Relaxed surfaces of TiNiZn2 (F-43m)

Miller indices refer to the conventional cell with roughly a = 6.0 Å. A slab's termination, or an adsorbate's site, needn't be the most stable one. Unless it was free, the lattice is the bulk crystal's, which may come from another functional.

A (110) slab with H added as an adsorbate (HNi8Ti8Zn16), relaxed in RPBE with the first 16 atoms held:
33
Lattice="4.2956 6.0749 0 -4.2956 6.0749 0 0 0 21.1434" pbc="T T F"
Zn -2.148 4.429 5.516
Zn 2.148 4.429 5.516
Zn 0 3 6.134
Zn 0 9.074 6.134
Ti 0 5.981 6.258
Ni -2.148 7.576 6.262
Ni 2.148 7.576 6.262
Ti 0 12.056 6.258
Ti -2.148 3.175 8.045
Ti 2.148 3.175 8.045
Zn -2.148 6.071 8.231
Zn 2.148 6.071 8.231
Zn 0 1.541 8.337
Zn 0 7.616 8.337
Ni 0 4.677 8.361
Ni 0 10.752 8.361
Zn 0 3.072 10.3
Ni -2.132 7.728 10.307
Ni 2.132 7.728 10.307
Zn -2.202 4.537 10.38
Zn 2.202 4.537 10.38
Zn 0 9.114 10.384
Ti 0 6.174 10.474
Ti 0 0.232 10.73
Ni 0 4.604 12.301
Ni 0 10.511 12.432
Ti -1.724 2.825 12.457
Ti 1.724 2.825 12.457
Zn -2.045 6.026 12.511
Zn 2.045 6.026 12.511
Zn 0 7.792 12.766
Zn 0 0.737 13.413
H 0 3.335 13.432

A (110) slab with H added as an adsorbate (HNi8Ti8Zn16), relaxed in RPBE with the first 16 atoms held:
33
Lattice="4.2956 6.0749 0 -4.2956 6.0749 0 0 0 21.1434" pbc="T T F"
Zn -2.148 4.429 5.516
Zn 2.148 4.429 5.516
Zn 0 3 6.134
Zn 0 9.074 6.134
Ti 0 5.981 6.258
Ni -2.148 7.576 6.262
Ni 2.148 7.576 6.262
Ti 0 12.056 6.258
Ti -2.148 3.175 8.045
Ti 2.148 3.175 8.045
Zn -2.148 6.071 8.231
Zn 2.148 6.071 8.231
Zn 0 1.541 8.337
Zn 0 7.616 8.337
Ni 0 4.677 8.361
Ni 0 10.752 8.361
Zn -2.148 4.59 10.275
Zn 2.148 4.585 10.31
Ni -2.148 7.683 10.332
Ni 2.148 7.725 10.263
Zn 0.013 3.039 10.412
Zn -0.013 9.114 10.412
Ti -0.01 0.154 10.618
Ti 0.01 6.229 10.618
Ni 0.005 4.542 12.382
Ti 2.148 9.042 12.358
Ti -2.148 9.068 12.425
Ni -0.005 10.616 12.382
Zn -2.148 5.99 12.48
Zn 2.148 6.068 12.526
Zn 0.018 1.465 13.122
Zn -0.018 7.539 13.122
H -2.148 7.708 13.722

A (110) slab with OH added as an adsorbate (HNi8OTi8Zn16), relaxed in RPBE with the first 16 atoms held:
34
Lattice="4.2956 6.0749 0 -4.2956 6.0749 0 0 0 21.1434" pbc="T T F"
Zn -2.148 4.429 5.516
Zn 2.148 4.429 5.516
Zn 0 3 6.134
Zn 0 9.074 6.134
Ti 0 5.981 6.258
Ni -2.148 7.576 6.262
Ni 2.148 7.576 6.262
Ti 0 12.056 6.258
Ti -2.148 3.175 8.045
Ti 2.148 3.175 8.045
Zn -2.148 6.071 8.231
Zn 2.148 6.071 8.231
Zn 0 1.541 8.337
Zn 0 7.616 8.337
Ni 0 4.677 8.361
Ni 0 10.752 8.361
Zn 0.009 3.057 10.327
Ni -2.138 7.72 10.341
Ni 2.163 7.709 10.342
Zn -2.177 4.521 10.387
Zn 2.204 4.514 10.391
Zn 0.019 9.099 10.366
Ti 0.008 6.168 10.462
Ti 0.006 0.184 10.677
Ni -0.001 4.676 12.241
Ti -1.784 2.832 12.497
Ti 1.787 2.834 12.503
Zn 2.047 6.046 12.489
Zn -2.038 6.056 12.485
Ni -0.026 10.34 12.468
Zn 0.004 7.735 12.809
Zn 0.006 0.431 13.461
O -0.004 3.011 13.705
H -0.009 3.37 14.61

A (110) slab with OH added as an adsorbate (HNi8OTi8Zn16), relaxed in RPBE with the first 16 atoms held:
34
Lattice="4.2956 6.0749 0 -4.2956 6.0749 0 0 0 21.1434" pbc="T T F"
Zn -2.148 4.429 5.516
Zn 2.148 4.429 5.516
Zn 0 3 6.134
Zn 0 9.074 6.134
Ti 0 5.981 6.258
Ni -2.148 7.576 6.262
Ni 2.148 7.576 6.262
Ti 0 12.056 6.258
Ti -2.148 3.175 8.045
Ti 2.148 3.175 8.045
Zn -2.148 6.071 8.231
Zn 2.148 6.071 8.231
Zn 0 1.541 8.337
Zn 0 7.616 8.337
Ni 0 4.677 8.361
Ni 0 10.752 8.361
Zn -2.143 4.596 10.253
Ni -2.143 7.65 10.349
Ni 2.146 7.78 10.314
Zn 0.007 3.038 10.38
Zn -0.001 9.124 10.376
Ti -0.043 0.068 10.511
Zn 2.148 4.406 10.497
Ti 0.047 6.142 10.506
Ti -2.144 3.127 12.411
Ni 0.035 4.576 12.376
Zn -2.144 6.028 12.446
Ni -0.029 10.66 12.384
Zn 2.144 6.232 12.451
Zn 0.115 1.645 12.725
Zn -0.123 7.741 12.699
Ti 2.129 3.45 13.18
O 2.097 3.568 14.989
H 1.488 3.794 15.704

A (110) slab with OH added as an adsorbate (HNi8OTi8Zn16), relaxed in RPBE with the first 16 atoms held:
34
Lattice="4.2956 6.0749 0 -4.2956 6.0749 0 0 0 21.1434" pbc="T T F"
Zn -2.148 4.429 5.516
Zn 2.148 4.429 5.516
Zn 0 3 6.134
Zn 0 9.074 6.134
Ti 0 5.981 6.258
Ni -2.148 7.576 6.262
Ni 2.148 7.576 6.262
Ti 0 12.056 6.258
Ti -2.148 3.175 8.045
Ti 2.148 3.175 8.045
Zn -2.148 6.071 8.231
Zn 2.148 6.071 8.231
Zn 0 1.541 8.337
Zn 0 7.616 8.337
Ni 0 4.677 8.361
Ni 0 10.752 8.361
Zn 2.166 4.551 10.249
Ni -2.147 7.74 10.288
Zn -0.056 3.026 10.397
Zn -2.212 4.54 10.373
Zn -0.003 9.131 10.379
Ti -0.014 6.149 10.483
Ni 2.115 7.675 10.496
Ti -0.013 0.167 10.674
Ti 1.989 2.966 12.349
Ni -0.036 4.622 12.305
Zn 2.098 5.874 12.436
Zn -2.06 6.118 12.499
Ni 0.035 10.542 12.461
Ti -1.937 3.055 12.659
Zn 0.042 7.732 12.689
Zn 0.002 0.871 13.339
O -1.272 2.312 14.344
H -0.835 2.887 14.995
